Crystal record: Lu3Sb2Te (P63/mmc)

Lu3Sb2Te was derived from Sc3Sb2Te (P63/mmc; itself a constructed crystal) by replacing Sc by Lu.

How was it computed?
We optimised the atoms and lattice with plane-wave r2SCAN in VASP, keeping the symmetry. For comparison we relaxed it with PBEsol (VASP) and the machine-learned potential PET-MAD-S 1.6.

Computing times, on virtual CPUs of a shared Intel Xeon server
Method | k-points | One run
r2SCAN (VASP) | 9×9×2 | not given
r2SCAN (GPAW) | 9×9×2 | 17 min on 8 CPUs
PBEsol (VASP) | 9×9×2 | not given
TM (VASP) | 9×9×2 | not given
PET-MAD-S 1.6 | n/a | under 1 s on 1 CPU
One run is the wall time to compute the 12-atom cell from scratch, at fixed geometry with those k-points, plus any analysis of its bands, orbitals and charges, which differs between methods.

The density of states is a broadened average over interpolated bands, and can be 20% or more from the value at the Fermi level itself.

What does the calculation predict?
Formation energy (eV/atom): r2SCAN gives −1.295, PBEsol gives −1.108, PET-MAD-S 1.6 gives −1.321
Volume per atom (Å³): r2SCAN gives 28.09, PBEsol gives 27.04, PET-MAD-S 1.6 gives 27.58
Bulk modulus (GPa): PET-MAD-S 1.6 gives 66
Density of states within 0.4 eV of E_F (states/eV per atom): r2SCAN gives 0.31, PBEsol gives 0.31

It has no band gap in r2SCAN, and the states at the Fermi level are mainly Lu d.

What is known of its stability?
At 0 K, PET-MAD-S 1.6 finds no imaginary vibration in a supercell of 48 atoms.

Where are the atoms?
The crystal is hexagonal (P63/mmc). Its primitive cell in fractional coordinates:
a, b, c = 4.3, 4.3, 21.059 Å; α, β, γ = 90°, 90°, 120°
Lu 0 0 0
Lu 0 0 0.5
Lu 0.3333 0.6667 0.1593
Lu 0.6667 0.3333 0.8407
Lu 0.6667 0.3333 0.6593
Lu 0.3333 0.6667 0.3407
Sb 0.3333 0.6667 0.5824
Sb 0.6667 0.3333 0.4176
Sb 0.6667 0.3333 0.0824
Sb 0.3333 0.6667 0.9176
Te 0 0 0.25
Te 0 0 0.75